Relaxed surfaces of Hf3Ge2 (P4/mbm)

Miller indices refer to the conventional cell with roughly a = 7.1 Å, c = 3.7 Å. A slab's termination, or an adsorbate's site, needn't be the most stable one. Unless it was free, the lattice is the bulk crystal's, which may come from another functional.

A (001) slab (12 Ge and 18 Hf atoms), relaxed in r2SCAN with the first 10 atoms held:
30
Lattice="7.1151 0 0 0 7.1151 0 0 0 24.2581" pbc="T T F"
Hf 0 0 11.203
Ge 4.488 0.93 11.203
Ge 0.93 2.627 11.203
Hf 3.558 3.558 11.203
Ge 6.185 4.488 11.203
Ge 2.627 6.185 11.203
Hf 2.349 1.208 13.055
Hf 5.907 2.349 13.055
Hf 1.208 4.766 13.055
Hf 4.766 5.907 13.055
Ge 4.45 0.893 7.441
Ge 0.893 2.665 7.441
Ge 6.222 4.45 7.441
Ge 2.665 6.222 7.441
Hf 0 0 7.593
Hf 3.558 3.558 7.593
Hf 2.34 1.218 9.341
Hf 5.897 2.34 9.341
Hf 1.218 4.775 9.341
Hf 4.775 5.897 9.341
Hf 0 0 14.848
Hf 3.558 3.558 14.848
Ge 4.491 0.933 14.912
Ge 0.933 2.624 14.912
Ge 6.182 4.491 14.912
Ge 2.624 6.182 14.912
Hf 2.367 1.19 16.684
Hf 5.925 2.367 16.684
Hf 1.19 4.748 16.684
Hf 4.748 5.925 16.684

A (211) slab (20 Ge and 30 Hf atoms), relaxed in r2SCAN with the first 17 atoms held:
50
Lattice="8.0211 0 0 -3.4195 9.6844 0 0 0 26.2702" pbc="T T F"
Hf 3.372 1.719 11.143
Hf -0.481 4.966 11.097
Hf -0.264 8.185 11.12
Ge 5.486 0.007 11.38
Ge 0.621 2.368 11.436
Hf 2.675 6.919 11.53
Hf 4.602 4.457 12.327
Hf 6.528 1.995 13.124
Ge 0.562 6.546 13.218
Ge 3.717 8.907 13.274
Hf 1.446 0.729 13.534
Hf -2.19 7.195 13.511
Hf 1.663 3.948 13.556
Ge 3.776 2.235 13.793
Ge -1.089 4.596 13.849
Hf 0.965 9.147 13.943
Hf 2.892 6.686 14.74
Hf 7.798 0.302 7.784
Ge 4 2.088 8.311
Ge -0.907 4.49 8.297
Hf -1.454 7.181 8.508
Ge 3.753 7.4 8.582
Ge 2.306 0.175 8.839
Hf 1.249 2.792 8.778
Hf 1.346 6.018 8.812
Hf 1.596 9.115 8.851
Hf 4.416 4.649 9.197
Hf 6.349 2.163 9.753
Hf -3.197 9.438 10.694
Ge 2.278 4.339 10.814
Ge 5.388 6.689 10.88
Hf 4.822 4.186 15.563
Ge -1.106 8.782 15.647
Ge 5.418 1.408 15.678
Hf 4.15 9.408 15.92
Hf -0.263 2.953 15.95
Hf -0.024 6.154 15.961
Ge 2.123 4.452 16.186
Ge 5.241 6.794 16.24
Hf 2.67 1.698 16.492
Hf 1.256 8.825 17.166
Hf 3.098 6.505 17.862
Ge 0.527 1.266 18.147
Hf 5.862 2.031 18.211
Hf 6.139 5.087 18.233
Hf -1.78 8.369 18.259
Ge 3.737 3.774 18.409
Hf 0.95 3.932 18.557
Ge 0.362 6.643 18.752
Ge 3.484 9.085 18.762

A (210) slab (32 Ge and 48 Hf atoms), relaxed in r2SCAN:
80
Lattice="3.7033 0 0 0 31.8196 0 0 0 27.7876" pbc="T T F"
Hf 0 3.226 7.618
Hf 1.852 0.718 7.712
Hf 1.852 5.749 7.752
Hf 1.852 28.546 8.325
Hf 1.852 12.686 8.391
Ge 0 30.547 8.512
Ge 0 14.603 8.625
Ge 0 10.695 8.749
Ge 0 26.587 8.651
Hf 0 7.918 9.12
Hf 0 23.843 9.201
Ge 0 21.077 9.334
Ge 0 17.106 9.467
Ge 0 1.315 9.627
Ge 0 5.194 9.576
Hf 1.852 19.009 10.068
Hf 1.852 3.184 10.247
Hf 1.852 15.351 10.633
Hf 1.852 25.969 10.619
Hf 1.852 10.085 10.734
Hf 0 28.645 10.697
Hf 1.852 31.28 10.671
Hf 0 12.691 10.804
Hf 1.852 22.302 11.184
Hf 1.852 6.43 11.319
Ge 0 20.266 11.834
Ge 0 8.311 11.924
Ge 0 24.191 11.87
Ge 0 4.382 12.04
Hf 0 17.487 12.256
Hf 0 1.593 12.363
Ge 0 14.733 12.609
Ge 0 30.652 12.632
Ge 0 26.707 12.669
Ge 0 10.773 12.785
Hf 1.852 12.694 13.417
Hf 1.852 28.613 13.356
Hf 1.852 19.652 13.771
Hf 0 22.242 13.832
Hf 1.852 3.732 13.914
Hf 1.852 24.905 13.874
Hf 0 6.396 13.955
Hf 1.852 8.985 14.017
Hf 1.852 0.025 14.431
Hf 1.852 15.944 14.37
Ge 0 17.864 15.002
Ge 0 1.93 15.119
Ge 0 13.904 15.179
Ge 0 29.806 15.156
Hf 0 27.045 15.425
Hf 0 11.15 15.532
Ge 0 24.256 15.748
Ge 0 4.447 15.918
Ge 0 20.327 15.863
Ge 0 8.371 15.953
Hf 1.852 22.208 16.469
Hf 1.852 6.335 16.603
Hf 0 15.946 16.984
Hf 1.852 18.552 17.054
Hf 1.852 29.178 17.116
Hf 0 31.812 17.091
Hf 1.852 2.668 17.168
Hf 1.852 13.287 17.155
Hf 1.852 25.454 17.54
Hf 1.852 9.629 17.719
Ge 0 23.444 18.212
Ge 0 27.323 18.16
Ge 0 11.532 18.32
Ge 0 7.561 18.453
Hf 0 4.795 18.586
Hf 0 20.72 18.668
Ge 0 17.943 19.039
Ge 0 2.051 19.137
Ge 0 14.035 19.162
Ge 0 29.91 19.275
Hf 1.852 15.952 19.396
Hf 1.852 0.091 19.463
Hf 1.852 22.889 20.035
Hf 1.852 27.92 20.076
Hf 0 25.411 20.169

A (111) slab (16 Ge and 24 Hf atoms), relaxed in r2SCAN with the first 16 atoms held:
40
Lattice="8.0211 0 0 1.7097 7.8368 0 0 0 26.4513" pbc="T T F"
Hf 4.385 6.761 10.961
Ge 2.271 5.059 11.262
Hf 1.663 2.375 11.974
Hf 4.602 3.706 11.974
Hf 7.541 5.037 11.974
Hf 9.467 7.624 11.974
Ge 6.932 2.353 12.685
Hf 4.818 0.651 12.986
Ge 2.067 0.124 13.465
Ge 5.427 5.911 13.465
Hf 2.675 5.384 13.943
Ge 8.583 3.682 14.245
Hf 7.974 0.998 14.956
Hf 2.892 2.329 14.956
Hf 5.831 3.66 14.956
Hf 7.757 6.247 14.956
Ge 6.975 0.816 7.492
Ge 5.439 2.722 7.492
Hf 4.362 0.283 8.13
Ge 3.939 6.402 8.151
Hf 1.371 1.099 9.007
Hf 3.457 3.756 9.007
Hf 6.231 5.024 9.007
Hf 9.272 6.496 9.007
Ge 8.681 3.761 9.464
Hf 6.552 2.047 10.066
Ge 3.756 1.512 10.492
Ge 7.143 7.266 10.492
Ge 5.28 1.023 15.662
Hf 4.859 7.143 15.944
Ge 3.755 4.559 16.403
Ge 2.098 6.615 16.403
Hf 1.015 4.047 16.906
Ge 6.924 2.346 17.603
Hf 1.305 0.99 17.824
Hf 4.104 2.308 17.825
Hf 6.111 4.982 17.824
Hf 7.995 7.436 17.825
Hf 3.234 5.835 18.729
Ge 5.352 7.54 18.742
